Relaxed surfaces of PbP (Pmma)

Miller indices refer to the conventional cell with roughly a = 3.3 Å, b = 5.7 Å, c = 6.1 Å. A slab's termination, or an adsorbate's site, needn't be the most stable one. Unless it was free, the lattice is the bulk crystal's, which may come from another functional.

A (001) slab (6 P and 6 Pb atoms), relaxed in r2SCAN:
12
Lattice="3.2847 0 0 0 5.664 0 0 0 29.763" pbc="T T F"
Pb 0.821 0 7.401
P 0.821 2.832 8.428
P 2.463 2.832 9.868
Pb 2.463 0 10.406
Pb 0.821 0 13.332
P 0.821 2.832 14.161
P 2.463 2.832 15.602
Pb 2.463 0 16.431
Pb 0.821 0 19.357
P 0.821 2.832 19.895
P 2.463 2.832 21.335
Pb 2.463 0 22.362

A (012) slab (12 P and 12 Pb atoms), relaxed in r2SCAN:
24
Lattice="3.2847 0 0 0 12.8649 0 0 0 29.1101" pbc="T T F"
P 2.463 12.601 7.497
Pb 2.463 2.603 7.788
Pb 0.821 9.35 7.981
P 0.821 11.972 8.8
P 2.463 4.8 9.937
Pb 2.463 7.848 10.495
Pb 0.821 1.404 10.606
P 0.821 4.254 11.263
P 2.463 9.923 12.529
Pb 2.463 12.827 13.213
Pb 0.821 6.37 13.264
P 0.821 9.261 13.809
P 2.463 2.018 15.301
Pb 2.463 4.91 15.846
Pb 0.821 11.318 15.897
P 0.821 1.357 16.581
P 2.463 7.025 17.847
Pb 2.463 9.875 18.504
Pb 0.821 3.432 18.615
P 0.821 6.48 19.173
P 2.463 12.173 20.31
Pb 2.463 1.929 21.129
Pb 0.821 8.677 21.322
P 0.821 11.543 21.613

A (010) slab (12 P and 12 Pb atoms), relaxed in r2SCAN:
24
Lattice="3.2847 0 0 0 12.1951 0 0 0 31.4121" pbc="T T F"
P 2.463 5.393 7.655
P 0.821 6.802 7.655
Pb 0.821 1.673 9.847
Pb 2.463 10.522 9.847
Pb 2.463 4.54 10.406
Pb 0.821 7.655 10.406
P 0.821 0.731 12.451
P 2.463 11.464 12.451
P 2.463 5.374 13.242
P 0.821 6.821 13.242
Pb 0.821 1.568 15.352
Pb 2.463 10.627 15.352
Pb 2.463 4.53 16.06
Pb 0.821 7.665 16.06
P 0.821 0.724 18.17
P 2.463 11.471 18.17
P 2.463 5.367 18.961
P 0.821 6.829 18.961
Pb 0.821 1.558 21.007
Pb 2.463 10.637 21.007
Pb 2.463 4.425 21.565
Pb 0.821 7.77 21.565
P 0.821 0.705 23.757
P 2.463 11.491 23.757

A (011) slab (8 P and 8 Pb atoms), relaxed in r2SCAN:
16
Lattice="3.2847 0 0 0 8.3223 0 0 0 28.8771" pbc="T T F"
Pb 0.821 7.551 7.277
P 2.463 2.536 7.663
P 0.821 1.578 8.739
Pb 2.463 5.137 9.14
Pb 0.821 2.732 11.412
P 2.463 6.305 11.835
P 0.821 5.278 12.841
Pb 2.463 0.524 13.366
Pb 0.821 6.573 15.511
P 2.463 1.819 16.036
P 0.821 0.792 17.042
Pb 2.463 4.365 17.465
Pb 0.821 1.96 19.737
P 2.463 5.519 20.138
P 0.821 4.561 21.214
Pb 2.463 7.868 21.6
